Relaxed point defects in YVO4 (I41/a)

Each is one defect in a periodic cell, named by the atoms that it adds and removes. Nearby atoms may have rearranged, and its site needn't be the most stable one. Unless it was free, the lattice is the bulk crystal's, which may come from another functional.

One interstitial Br atom (BrO40V10Y10, atomic moments summing to 0.9 μB), loosely relaxed in HSE06:
61
Lattice="7.5419 2.514 -5.6017 -2.514 7.5419 -5.6017 7.5419 2.514 5.6017" pbc="T T T"
Br 5.749 9.459 -8.015
O 4.258 7.169 -7.672
Y 7.574 6.24 -7.008
V 4.671 8.001 -6.257
O 1.337 8.02 -6.114
O 8.818 9.564 -6.139
O 3.752 9.425 -6.003
O 6.34 7.901 -5.939
O -1.13 7.061 -5.239
O 1.323 5.511 -5.099
O 6.333 5.486 -5.144
O 3.814 7.04 -5.062
O 8.806 7.046 -5.141
O 11.41 10.584 -5.069
Y 7.524 3.908 -4.304
V 0.054 6.301 -4.276
V 10.088 6.286 -4.295
V 10.076 11.305 -4.251
Y 2.56 3.753 -4.168
Y 2.491 8.83 -4.152
Y 7.586 8.864 -4.229
V 5.24 6.211 -3.871
O 5.731 2.527 -3.363
O -0.758 5.029 -3.353
O 9.365 5.048 -3.37
O 0.785 7.564 -3.37
O 4.233 4.896 -3.266
O 10.771 7.519 -3.331
O 5.764 7.794 -3.317
O 9.405 10.038 -3.321
O 6.556 5.43 -2.527
O 3.284 2.498 -2.286
O 1.755 5.016 -2.3
O 11.859 5.008 -2.29
O 3.298 7.525 -2.311
O 13.329 7.509 -2.35
O 8.2 7.637 -2.317
O 6.863 10.107 -2.332
O 7.731 3.538 -1.985
V 2.573 1.249 -1.373
Y 5.148 3.72 -1.446
Y 10.056 3.88 -1.384
V 2.532 6.267 -1.413
V 12.593 6.293 -1.402
V 7.491 6.378 -1.415
Y 9.949 8.645 -1.414
Y 5.053 8.851 -1.425
O 8.798 5.64 -0.585
O 1.281 2.027 -0.512
O 3.802 5.538 -0.508
O 13.86 5.529 -0.519
O 11.301 6.997 -0.526
O 6.278 7.085 -0.461
O 3.85 3.034 0.448
O 6.313 4.534 0.418
O 8.853 3.065 0.503
O 11.28 4.496 0.479
V 7.562 3.793 1.363
Y 5.019 6.231 1.379
O 6.816 2.565 2.287
O 8.276 5.074 2.255

One interstitial Br atom (BrO40V10Y10, charge -1), loosely relaxed in HSE06:
61
Lattice="7.5419 2.514 -5.6017 -2.514 7.5419 -5.6017 7.5419 2.514 5.6017" pbc="T T T"
O 5.893 9.995 -8.072
O 4.508 7.509 -7.828
Y 7.503 6.288 -7.07
V 5.03 8.952 -6.961
O 3.4 9.135 -6.273
O 8.882 9.487 -6.16
O 1.221 7.953 -5.958
O 6.284 8.297 -6.002
O 8.8 6.923 -5.161
O 1.326 5.523 -5.069
O 6.307 5.599 -5.1
O -1.212 7.034 -5.119
O 11.512 10.652 -5.102
O 3.829 6.942 -4.972
V 10.112 6.251 -4.26
Y 2.516 3.756 -4.194
Y 7.593 3.783 -4.242
V 0.053 6.299 -4.219
Y 2.554 8.743 -4.206
V 10.249 11.358 -4.19
V 5.096 6.247 -4.084
Y 7.772 8.542 -4.109
O 10.782 7.549 -3.388
O 4.356 4.926 -3.256
O 9.363 4.991 -3.347
O -0.68 5.065 -3.315
O 0.853 7.529 -3.286
O 9.532 10.038 -3.332
O 5.924 2.551 -3.241
O 5.888 7.542 -3.233
O 6.866 5.102 -2.386
O 3.278 2.42 -2.283
O 1.809 4.925 -2.331
O 11.888 5.031 -2.347
O 3.356 7.547 -2.328
O 13.212 7.55 -2.189
O 8.419 7.619 -2.234
O 6.909 9.964 -2.142
Y 10.108 3.753 -1.595
V 2.562 6.25 -1.483
V 7.608 6.318 -1.429
Y 5.101 8.8 -1.424
V 2.539 1.224 -1.291
Y 5.155 3.705 -1.346
V 12.563 6.248 -1.316
Y 10.191 8.919 -1.338
O 1.183 2.004 -0.565
O 8.882 5.592 -0.588
O 13.979 5.592 -0.568
O 3.764 5.563 -0.524
O 6.345 6.968 -0.466
O 11.253 7.025 -0.488
O 7.446 3.324 -0.433
O 3.721 2.926 0.402
O 11.737 4.659 0.369
O 5.704 4.488 0.746
Br 9.592 3.462 1.048
V 7.213 3.85 1.238
Y 5.014 6.397 1.454
O 7.937 5.211 2.115
O 6.869 2.457 2.164
